Relaxed point defects in Sr3Hg9TeS11 (P1)

Each is one defect in a periodic cell, named by the atoms that it adds and removes. Nearby atoms may have rearranged, and its site needn't be the most stable one. Unless it was free, the lattice is the bulk crystal's, which may come from another functional.

One S vacancy (Hg27S32Sr9Te3, charge +2), loosely relaxed in r2SCAN+rVV10:
71
Lattice="11.1259 6.4452 0.0446 -11.1547 6.4445 -0.0437 5.0568 -0.001 13.0997" pbc="T T T"
S 0.057 4.282 0.033
Te -3.999 6.267 0.015
S -7.384 8.544 0.007
S -3.699 10.663 -0.008
Te -0.037 0.152 0.101
Te 3.642 6.466 0.133
S 0.001 8.502 0.137
S 7.425 8.545 0.051
S 3.62 10.614 0.15
Hg -2.034 7.632 1.286
Hg 1.986 4.175 1.468
Hg -8.985 6.619 1.536
Hg -1.85 11.027 1.549
Hg -5.557 8.877 1.582
Hg -2.042 2.587 1.709
Hg -5.671 4.279 1.683
Hg 5.795 6.627 1.676
Hg 1.796 8.965 1.746
S 3.727 4.088 3.129
S -3.682 8.591 3.15
S -0.129 2.291 3.236
S -3.783 4.209 3.202
S -7.313 6.376 3.241
S 3.67 8.586 3.239
S -0.021 10.707 3.15
S 7.585 6.359 3.251
Hg 2.997 2.487 4.741
Hg -4.477 6.898 4.679
Hg 2.802 6.996 4.734
Hg 2.84 11.271 4.809
Hg 6.59 4.938 4.88
Hg 10.137 7.152 4.906
Hg 6.586 9.177 4.95
Hg -0.934 9.345 4.864
Hg 0.015 4.079 5.062
S 1.681 5.541 6.265
S 5.56 3.49 6.447
S -5.534 5.579 6.373
S -1.883 7.812 6.393
S 1.814 1.387 6.497
S -1.866 3.359 6.544
S 9.309 5.602 6.509
S 5.564 7.696 6.502
S 1.865 9.895 6.473
Sr 4.391 1.266 8.045
Sr -3.06 5.596 8.01
Sr 8.044 3.454 8.147
Sr 4.317 5.589 8.113
Sr 11.807 5.598 8.138
Sr 0.591 7.749 8.053
Sr 4.369 9.882 8.126
Sr 8.046 7.701 8.247
Sr 0.585 3.388 8.352
S 3.222 3.378 9.694
S -0.65 5.645 9.684
S -4.313 7.758 9.719
S 3.096 7.755 9.722
S -0.56 9.86 9.688
S 6.726 5.571 9.828
S 6.866 9.915 9.754
S 3.117 12.063 9.769
S 10.554 7.683 9.927
Hg -1.521 7.12 11.343
Hg 2.164 9.265 11.318
Hg 5.941 11.427 11.323
Hg 5.91 2.815 11.381
Hg 2.283 4.67 11.442
Hg 9.713 4.835 11.42
Hg 13.321 7.038 11.485
Hg 5.751 6.823 11.623
Hg 9.553 9.123 11.578

One S vacancy (Hg27S32Sr9Te3), loosely relaxed in r2SCAN+rVV10:
71
Lattice="11.1259 6.4452 0.0446 -11.1547 6.4445 -0.0437 5.0568 -0.001 13.0997" pbc="T T T"
S -7.332 8.506 0.011
S -3.694 10.648 0.036
Te -0.057 0.05 0.072
Te 3.699 6.517 0.057
Te -3.575 6.397 0.234
S -0.155 8.177 0.341
Hg 1.947 4.225 1.489
Hg -5.717 4.369 1.492
Hg -2 2.348 1.618
Hg -9.094 6.623 1.615
Hg -5.536 8.781 1.605
Hg -1.899 10.774 1.623
Hg 5.772 6.582 1.692
Hg 1.738 8.749 1.712
Hg -1.397 6.424 2.156
S -3.937 4.101 3.093
S 3.662 4.191 3.145
S -0.151 2.246 3.152
S -7.336 6.379 3.215
S -3.75 8.576 3.208
S 3.611 8.642 3.213
S -0.047 10.656 3.155
S 7.537 6.357 3.285
Hg -1.225 4.961 4.409
Hg 2.81 2.7 4.771
Hg 6.586 4.846 4.847
Hg -4.636 7.032 4.774
Hg 2.81 7.112 4.833
Hg 6.41 9.1 4.825
Hg 2.845 11.307 4.826
Hg 10.165 7.226 4.894
Hg -0.914 9.304 4.884
S 1.873 1.324 6.444
S -1.802 3.529 6.357
S -5.526 5.6 6.442
S 1.904 5.653 6.442
S 5.596 3.496 6.514
S 9.327 5.657 6.491
S -1.819 7.854 6.501
S 1.87 9.944 6.504
S 5.525 7.755 6.551
Sr 0.666 3.518 8.007
Sr -3.001 5.633 8.015
Sr 4.394 1.31 8.073
Sr 11.801 5.65 8.148
Sr 0.699 7.758 8.12
Sr 8.085 7.816 8.097
Sr 8.084 3.524 8.181
Sr 4.358 5.614 8.165
Sr 4.356 9.936 8.173
S 3.16 3.403 9.683
S -0.555 5.619 9.732
S -4.26 7.758 9.686
S 10.597 7.855 9.726
S -0.525 9.894 9.664
S 6.907 9.932 9.691
S 3.118 12.112 9.742
S 6.847 5.706 9.806
S 3.19 7.787 9.795
Hg 6.007 11.386 11.318
Hg 5.962 2.705 11.412
Hg 9.757 4.814 11.423
Hg 13.296 7.082 11.421
Hg 9.593 9.243 11.39
Hg 2.266 4.715 11.464
Hg -1.415 6.979 11.481
Hg 5.756 6.81 11.633
Hg 2.228 9.029 11.593
S 5.148 4.212 13.079
S 12.451 8.533 13.112
S 8.644 10.659 13.075

One S vacancy (Hg27S32Sr9Te3, charge +1, atomic moments summing to 0.6 μB), loosely relaxed in r2SCAN+rVV10:
71
Lattice="11.1259 6.4452 0.0446 -11.1547 6.4445 -0.0437 5.0568 -0.001 13.0997" pbc="T T T"
S 0.025 4.275 0.012
Te -3.976 6.255 0.029
S -7.385 8.529 -0.015
S 7.418 8.533 0.046
S -3.704 10.658 0.029
Te -0.039 0.113 0.094
Te 3.662 6.469 0.098
S 3.614 10.587 0.125
S 0.013 8.446 0.184
Hg -1.972 7.516 1.336
Hg 1.898 4.236 1.52
Hg -9.038 6.608 1.593
Hg -5.579 8.846 1.587
Hg -1.859 11.002 1.589
Hg -2.002 2.425 1.677
Hg -5.696 4.258 1.681
Hg 5.75 6.606 1.722
Hg 1.811 8.875 1.784
S 3.68 4.114 3.126
S -3.698 8.554 3.148
S -0.134 2.251 3.202
S -3.794 4.189 3.179
S -7.309 6.356 3.226
S -0.014 10.667 3.156
S 7.571 6.353 3.256
S 3.672 8.572 3.279
Hg -0.645 4.79 4.56
Hg -4.497 6.843 4.643
Hg 2.852 2.621 4.771
Hg 2.842 11.295 4.839
Hg 6.6 4.934 4.897
Hg 2.824 7.043 4.858
Hg -0.904 9.291 4.861
Hg 10.149 7.278 4.998
Hg 6.64 9.187 4.984
S -1.877 3.372 6.445
S -5.522 5.565 6.39
S 1.847 5.564 6.413
S -1.831 7.784 6.418
S 1.855 1.292 6.457
S 5.601 3.483 6.469
S 9.32 5.621 6.521
S 5.594 7.712 6.531
S 1.863 9.91 6.5
Sr 4.405 1.273 8.033
Sr -3.038 5.57 8.009
Sr 0.612 3.44 8.079
Sr 8.086 3.457 8.143
Sr 4.349 5.596 8.133
Sr 0.66 7.713 8.083
Sr 4.371 9.889 8.139
Sr 11.799 5.608 8.17
Sr 8.082 7.728 8.239
S 3.191 3.368 9.665
S -0.628 5.598 9.69
S -4.289 7.757 9.715
S -0.528 9.84 9.701
S 6.795 5.577 9.833
S 3.156 7.769 9.795
S 10.619 7.786 9.849
S 6.869 9.898 9.76
S 3.128 12.072 9.767
Hg -1.522 7.067 11.349
Hg 5.934 2.795 11.393
Hg 2.226 4.643 11.411
Hg 13.299 7.058 11.45
Hg 2.196 9.242 11.396
Hg 5.955 11.362 11.368
Hg 9.716 4.762 11.458
Hg 9.609 9.169 11.528
Hg 5.766 6.789 11.633

One S vacancy (Hg27S32Sr9Te3, charge -2), loosely relaxed in r2SCAN+rVV10:
71
Lattice="11.1259 6.4452 0.0446 -11.1547 6.4445 -0.0437 5.0568 -0.001 13.0997" pbc="T T T"
S 7.422 8.537 0.042
Te 3.632 6.471 0.06
Te -3.57 6.449 0.204
Hg -1.932 2.41 1.638
Hg -5.64 4.251 1.647
Hg 1.782 4.303 1.564
Hg -5.658 8.836 1.627
Hg -1.978 10.874 1.598
Hg -9.226 6.627 1.675
Hg 5.716 6.623 1.694
Hg 1.494 8.722 1.669
Hg -0.728 6.735 2.031
S -0.074 2.085 3.145
S -3.78 4.174 3.147
S 3.411 8.589 3.146
S -0.114 10.655 3.122
S 3.547 4.246 3.181
S -7.391 6.35 3.189
S -3.834 8.644 3.176
S 7.499 6.384 3.275
Hg -0.661 5.179 4.537
Hg -4.634 7.038 4.727
Hg 2.732 2.729 4.803
Hg 6.561 4.863 4.844
Hg 2.707 7.047 4.802
Hg -0.964 9.246 4.817
Hg 2.8 11.262 4.795
Hg 6.696 9.193 5.003
Hg 10.08 7.372 5.067
S -5.547 5.611 6.397
S 1.854 1.29 6.456
S -1.972 3.236 6.479
S 5.579 3.492 6.507
S 1.961 5.632 6.54
S 9.3 5.587 6.502
S 5.517 7.751 6.513
S -1.847 7.853 6.491
S 1.842 9.922 6.501
Sr 0.552 3.462 7.988
Sr -3.001 5.563 7.959
Sr 4.379 1.309 8.087
Sr 0.663 7.728 8.142
Sr 4.354 9.932 8.135
Sr 8.08 3.487 8.183
Sr 4.368 5.609 8.177
Sr 11.767 5.609 8.166
Sr 8.046 7.666 8.193
S 3.09 3.4 9.645
S -4.273 7.755 9.635
S 6.929 9.916 9.617
S -0.589 5.576 9.657
S 3.171 7.808 9.736
S -0.538 9.866 9.681
S 3.096 12.098 9.721
S 10.61 7.772 9.79
S 6.802 5.556 9.856
Hg 5.846 7.148 11.333
Hg 5.967 2.673 11.423
Hg 2.246 4.752 11.425
Hg 13.254 7.029 11.442
Hg 9.685 9.207 11.448
Hg 5.994 11.204 11.393
Hg 9.668 4.578 11.575
Hg -1.17 6.74 11.744
Hg 2.155 8.882 11.689
S 5.142 8.888 12.78
S -2.29 8.516 13.048
Te 4.994 0.069 13.086
S 5.071 4.206 13.062
S -2.301 4.269 13.055
S 1.314 10.709 13.073

One S vacancy (Hg27S32Sr9Te3, charge -1, atomic moments summing to 0.6 μB), relaxed in r2SCAN+rVV10:
71
Lattice="11.1259 6.4452 0.0446 -11.1547 6.4445 -0.0437 5.0568 -0.001 13.0997" pbc="T T T"
Te -0.062 0.051 0.037
Te 3.659 6.482 0.038
S -7.328 8.519 -0.025
S 7.417 8.543 0.04
S -3.733 10.685 -0.011
Te -3.507 6.45 0.245
Hg 1.842 4.29 1.546
Hg -1.942 2.399 1.622
Hg -5.633 4.347 1.564
Hg -5.593 8.804 1.619
Hg 1.668 8.766 1.637
Hg -1.956 10.841 1.605
Hg -9.177 6.614 1.669
Hg 5.744 6.606 1.668
Hg -0.993 6.625 2.221
S -3.828 4.185 3.134
S -0.094 10.631 3.132
S -0.103 2.193 3.171
S 3.595 4.227 3.165
S -7.365 6.371 3.208
S -3.803 8.624 3.207
S 3.511 8.614 3.161
S 7.508 6.375 3.269
Hg -0.955 5.017 4.562
Hg 2.783 2.712 4.795
Hg 6.561 4.84 4.818
Hg -4.624 7.039 4.773
Hg 2.725 7.074 4.778
Hg -0.942 9.215 4.822
Hg 2.826 11.298 4.825
Hg 10.152 7.229 4.931
Hg 6.539 9.188 4.901
S -5.535 5.61 6.442
S 1.86 5.629 6.429
S 1.866 1.3 6.453
S -1.908 3.409 6.454
S 5.567 3.487 6.489
S 9.318 5.613 6.482
S -1.838 7.804 6.481
S 5.511 7.776 6.508
S 1.86 9.926 6.498
Sr 0.6 3.471 8.012
Sr 4.383 1.312 8.11
Sr 8.075 3.487 8.145
Sr -3.03 5.596 8.074
Sr 4.329 5.614 8.114
Sr 0.674 7.739 8.116
Sr 8.061 7.733 8.123
Sr 11.783 5.618 8.161
Sr 4.351 9.941 8.165
S 3.118 3.428 9.656
S -0.55 5.597 9.702
S -4.269 7.787 9.678
S 3.176 7.792 9.75
S -0.549 9.862 9.653
S 6.903 9.879 9.697
S 3.097 12.101 9.745
S 6.802 5.605 9.763
S 10.596 7.791 9.756
Hg 5.972 2.73 11.427
Hg 2.275 4.777 11.439
Hg 13.267 7.046 11.448
Hg 5.839 7.058 11.376
Hg 9.67 9.216 11.423
Hg 9.696 4.643 11.508
Hg 5.931 11.087 11.511
Hg -1.308 6.855 11.607
Hg 2.146 8.9 11.656
S -2.33 4.283 13.019
S 5.088 8.657 12.979
S 5.098 4.236 13.084

One S vacancy (Hg27S32Sr9Te3, charge +2), relaxed in HSE06:
71
Lattice="11.1259 6.4452 0.0446 -11.1547 6.4445 -0.0437 5.0568 -0.001 13.0997" pbc="T T T"
S 0.066 4.263 0.046
Te -3.994 6.24 0.02
S -7.357 8.506 0.014
S -3.679 10.615 0.006
Te -0.014 0.127 0.101
Te 3.665 6.443 0.122
S 7.457 8.518 0.057
S 0 8.436 0.173
S 3.633 10.569 0.169
Hg -2.036 7.577 1.266
Hg 1.997 4.188 1.459
Hg -8.973 6.607 1.534
Hg -1.838 11.031 1.543
Hg -5.541 8.847 1.575
Hg -2.026 2.587 1.709
Hg -5.655 4.28 1.677
Hg 5.806 6.615 1.659
Hg 1.805 8.938 1.738
S 3.72 4.062 3.118
S -3.675 8.542 3.125
S -0.03 10.66 3.139
S -3.784 4.177 3.196
S 7.575 6.322 3.238
S -7.326 6.353 3.248
S 3.643 8.553 3.241
S -0.142 2.301 3.259
Hg -4.482 6.905 4.683
Hg 2.76 6.999 4.744
Hg 2.987 2.5 4.753
Hg 2.833 11.269 4.822
Hg 6.584 4.919 4.869
Hg 10.131 7.161 4.914
Hg 6.581 9.173 4.947
Hg -0.934 9.331 4.865
Hg -0.051 4.083 5.062
S 1.643 5.542 6.243
S -5.518 5.616 6.385
S -1.876 7.836 6.415
S 1.824 1.42 6.512
S 5.564 3.517 6.464
S 9.314 5.632 6.518
S 5.566 7.734 6.52
S 1.861 9.923 6.495
S -1.876 3.4 6.574
Sr -3.06 5.626 8.025
Sr 4.391 1.287 8.064
Sr 8.044 3.473 8.143
Sr 4.315 5.614 8.096
Sr 11.804 5.622 8.14
Sr 0.588 7.764 8.05
Sr 4.364 9.906 8.121
Sr 8.047 7.723 8.237
Sr 0.572 3.408 8.348
S 3.21 3.425 9.67
S -0.647 5.679 9.673
S -4.316 7.801 9.718
S 3.087 7.782 9.699
S -0.566 9.887 9.663
S 6.858 9.945 9.732
S 6.715 5.606 9.81
S 3.11 12.09 9.755
S 10.539 7.715 9.916
Hg -1.498 7.118 11.347
Hg 2.164 9.247 11.319
Hg 5.953 11.419 11.328
Hg 5.917 2.806 11.406
Hg 2.29 4.676 11.44
Hg 9.713 4.81 11.42
Hg 13.338 7.041 11.478
Hg 5.767 6.83 11.607
Hg 9.561 9.116 11.582

One S vacancy (Hg27S32Sr9Te3, charge +1, atomic moments summing to 0.6 μB), loosely relaxed in HSE06:
71
Lattice="11.1259 6.4452 0.0446 -11.1547 6.4445 -0.0437 5.0568 -0.001 13.0997" pbc="T T T"
S 0.053 4.26 0.004
Te -3.967 6.231 0.025
S -7.36 8.498 -0.012
S 7.437 8.514 0.04
S -3.684 10.617 0.036
Te -0.014 0.087 0.086
Te 3.681 6.443 0.091
S 3.636 10.549 0.134
S 0.014 8.398 0.2
Hg -2.006 7.481 1.306
Hg 1.92 4.211 1.494
Hg -9.035 6.596 1.587
Hg -5.564 8.809 1.576
Hg -1.852 11.003 1.584
Hg -1.997 2.413 1.666
Hg -5.685 4.265 1.678
Hg 5.756 6.595 1.702
Hg 1.819 8.852 1.769
S 3.672 4.08 3.111
S -3.701 8.515 3.128
S -0.025 10.612 3.142
S -0.159 2.237 3.206
S -3.805 4.166 3.18
S -7.331 6.326 3.229
S 7.55 6.319 3.251
S 3.653 8.548 3.273
Hg -0.675 4.743 4.609
Hg -4.513 6.855 4.651
Hg 2.838 2.631 4.781
Hg 6.595 4.918 4.9
Hg 2.815 7.051 4.871
Hg -0.912 9.294 4.879
Hg 2.832 11.29 4.852
Hg 10.138 7.285 5.003
Hg 6.623 9.191 4.985
S -5.511 5.601 6.404
S 1.849 5.602 6.439
S 1.867 1.328 6.483
S -1.887 3.394 6.474
S 5.601 3.51 6.497
S 9.324 5.657 6.538
S -1.83 7.816 6.454
S 1.866 9.934 6.523
S 5.601 7.745 6.555
Sr -3.037 5.59 8.016
Sr 4.406 1.291 8.059
Sr 0.608 3.463 8.079
Sr 8.081 3.479 8.147
Sr 4.35 5.615 8.129
Sr 0.658 7.734 8.095
Sr 4.37 9.906 8.136
Sr 11.8 5.626 8.166
Sr 8.078 7.745 8.234
S 3.18 3.406 9.646
S -0.63 5.633 9.681
S -4.285 7.794 9.707
S -0.539 9.873 9.677
S 6.865 9.932 9.729
S 3.119 12.096 9.749
S 6.783 5.611 9.822
S 3.151 7.793 9.774
S 10.608 7.811 9.831
Hg 5.942 2.786 11.401
Hg 2.234 4.643 11.409
Hg -1.492 7.074 11.352
Hg 13.318 7.062 11.441
Hg 2.19 9.228 11.387
Hg 5.971 11.371 11.355
Hg 9.717 4.749 11.457
Hg 9.61 9.153 11.525
Hg 5.785 6.8 11.62

One S vacancy (Hg27S32Sr9Te3), loosely relaxed in HSE06:
71
Lattice="11.1259 6.4452 0.0446 -11.1547 6.4445 -0.0437 5.0568 -0.001 13.0997" pbc="T T T"
S -7.307 8.475 0.009
S -3.681 10.614 0.041
Te 3.716 6.484 0.053
Te 11.093 6.473 0.111
Te -3.552 6.364 0.246
S -0.139 8.125 0.349
Hg 1.95 4.219 1.478
Hg -5.698 4.374 1.493
Hg -1.993 2.328 1.616
Hg -9.096 6.612 1.602
Hg -5.529 8.754 1.596
Hg -1.888 10.77 1.612
Hg 5.774 6.576 1.68
Hg 1.745 8.731 1.694
Hg -1.401 6.397 2.151
S -3.933 4.074 3.085
S 3.647 4.167 3.136
S -0.058 10.615 3.15
S -0.168 2.225 3.157
S -7.359 6.352 3.207
S -3.77 8.558 3.207
S 3.581 8.612 3.215
S 7.515 6.32 3.279
Hg -1.206 4.969 4.384
Hg 2.798 2.708 4.778
Hg -4.657 7.038 4.776
Hg 2.793 7.109 4.846
Hg 6.396 9.108 4.823
Hg 2.835 11.304 4.829
Hg 6.572 4.833 4.851
Hg 10.151 7.22 4.894
Hg -0.923 9.3 4.893
S -1.793 3.573 6.339
S 1.876 1.358 6.464
S 5.596 3.518 6.536
S -5.525 5.632 6.459
S 1.901 5.678 6.467
S 9.326 5.688 6.509
S -1.817 7.879 6.525
S 1.872 9.969 6.517
S 5.536 7.792 6.566
Sr 0.652 3.533 8.012
Sr -3.001 5.647 8.017
Sr 4.389 1.331 8.085
Sr 11.799 5.669 8.141
Sr 0.696 7.777 8.127
Sr 8.087 7.844 8.095
Sr 8.076 3.54 8.183
Sr 4.361 5.639 8.157
Sr 4.351 9.948 8.169
S -0.533 9.924 9.648
S 3.152 3.444 9.672
S -0.56 5.647 9.715
S -4.268 7.789 9.679
S 10.589 7.875 9.717
S 6.897 9.964 9.679
S 3.112 12.137 9.725
S 6.835 5.735 9.789
S 3.184 7.808 9.784
Hg 6.01 11.375 11.333
Hg 5.974 2.696 11.431
Hg 9.752 4.795 11.43
Hg 13.318 7.083 11.422
Hg 9.598 9.224 11.398
Hg 2.271 4.72 11.47
Hg -1.385 6.984 11.475
Hg 5.781 6.821 11.622
Hg 2.232 9.003 11.601
S 5.155 4.193 13.087
S 12.471 8.513 13.114
S 8.674 10.633 13.084

One S vacancy (Hg27S32Sr9Te3, charge -1, atomic moments summing to 0.6 μB), loosely relaxed in HSE06:
71
Lattice="11.1259 6.4452 0.0446 -11.1547 6.4445 -0.0437 5.0568 -0.001 13.0997" pbc="T T T"
Te 3.684 6.447 0.038
S -7.298 8.485 -0.029
S 7.433 8.515 0.042
S -3.716 10.648 -0.009
Te 11.084 6.467 0.079
Te -3.487 6.422 0.236
Hg 1.863 4.26 1.523
Hg -1.941 2.373 1.618
Hg -5.614 4.356 1.551
Hg 1.673 8.741 1.625
Hg -5.582 8.773 1.61
Hg -1.951 10.83 1.595
Hg -9.173 6.599 1.653
Hg 5.75 6.588 1.653
Hg -1.021 6.605 2.22
S -3.828 4.16 3.124
S -0.107 10.594 3.118
S -0.123 2.166 3.168
S 3.585 4.197 3.159
S -7.387 6.342 3.202
S -3.828 8.609 3.216
S 3.489 8.59 3.161
S 7.488 6.339 3.264
Hg -0.965 5.001 4.563
Hg 2.766 2.718 4.802
Hg 6.549 4.832 4.825
Hg -4.652 7.045 4.78
Hg 2.717 7.076 4.791
Hg -0.962 9.229 4.831
Hg 2.811 11.296 4.83
Hg 10.135 7.232 4.931
Hg 6.529 9.193 4.898
S 1.869 1.336 6.477
S -1.906 3.438 6.458
S 5.567 3.515 6.51
S -5.536 5.642 6.463
S 1.859 5.658 6.451
S 9.317 5.651 6.501
S -1.835 7.832 6.499
S 5.525 7.81 6.529
S 1.86 9.952 6.514
Sr 0.587 3.488 8.023
Sr 4.377 1.338 8.116
Sr 8.073 3.505 8.143
Sr -3.027 5.606 8.07
Sr 4.327 5.64 8.116
Sr 0.674 7.759 8.13
Sr 8.066 7.766 8.127
Sr 11.783 5.638 8.157
Sr 4.348 9.953 8.167
S 3.108 3.462 9.643
S -0.555 9.898 9.637
S -0.558 5.624 9.697
S 6.798 5.631 9.746
S -4.287 7.817 9.658
S 3.173 7.815 9.748
S 6.893 9.915 9.683
S 3.093 12.134 9.724
S 10.594 7.809 9.752
Hg 5.979 2.711 11.439
Hg 2.278 4.776 11.442
Hg 13.294 7.05 11.447
Hg 5.867 7.068 11.371
Hg 9.674 9.202 11.43
Hg 9.707 4.641 11.508
Hg 5.941 11.087 11.507
Hg -1.275 6.857 11.599
Hg 2.157 8.866 11.669
S -2.307 4.259 13.023
S 5.107 8.646 12.972
S 5.11 4.205 13.089

One S vacancy (Hg27S32Sr9Te3, charge -2), relaxed in HSE06:
71
Lattice="11.1259 6.4452 0.0446 -11.1547 6.4445 -0.0437 5.0568 -0.001 13.0997" pbc="T T T"
Te 3.648 6.435 0.06
S 7.443 8.499 0.054
Te -3.579 6.423 0.182
Hg 1.798 4.261 1.548
Hg -1.929 2.379 1.644
Hg -5.622 4.254 1.625
Hg -5.648 8.804 1.623
Hg -1.971 10.86 1.589
Hg -9.215 6.602 1.667
Hg 5.724 6.584 1.679
Hg 1.489 8.701 1.661
Hg -0.776 6.714 2.022
S -0.087 2.035 3.141
S -3.79 4.15 3.142
S 3.382 8.563 3.136
S -0.134 10.624 3.114
S 3.532 4.218 3.175
S -7.407 6.316 3.191
S -3.868 8.637 3.198
S 7.482 6.355 3.274
Hg -0.677 5.137 4.535
Hg -4.669 7.05 4.746
Hg 2.701 2.741 4.809
Hg 2.695 7.056 4.813
Hg -0.992 9.272 4.836
Hg 2.783 11.261 4.806
Hg 6.547 4.865 4.853
Hg 6.68 9.208 5.008
Hg 10.071 7.389 5.076
S -5.547 5.64 6.423
S 1.856 1.326 6.48
S -1.988 3.247 6.497
S 5.578 3.528 6.529
S 9.305 5.623 6.517
S 5.526 7.787 6.536
S -1.839 7.876 6.513
S 1.845 9.949 6.522
S 1.954 5.667 6.557
Sr 0.541 3.477 7.992
Sr -3.004 5.573 7.958
Sr 4.378 1.337 8.09
Sr 4.353 9.948 8.14
Sr 8.076 3.507 8.174
Sr 4.364 5.635 8.177
Sr 11.767 5.633 8.163
Sr 0.666 7.75 8.153
Sr 8.047 7.681 8.2
S 3.079 3.434 9.623
S -0.591 5.602 9.65
S -4.3 7.796 9.614
S 6.92 9.949 9.597
S 3.176 7.833 9.737
S -0.547 9.901 9.654
S 3.095 12.137 9.702
S 6.792 5.57 9.849
S 10.614 7.794 9.786
Hg 5.874 7.163 11.326
Hg 5.974 2.66 11.432
Hg 2.26 4.747 11.417
Hg 13.283 7.035 11.441
Hg 5.995 11.196 11.388
Hg 9.706 9.197 11.459
Hg 9.693 4.577 11.564
Hg -1.137 6.74 11.715
Hg 2.2 8.843 11.709
S 5.178 8.899 12.766
S -2.266 4.264 13.041
S -2.248 8.476 13.037
Te 5.014 0.053 13.083
S 5.086 4.172 13.071
S 1.34 10.664 13.07
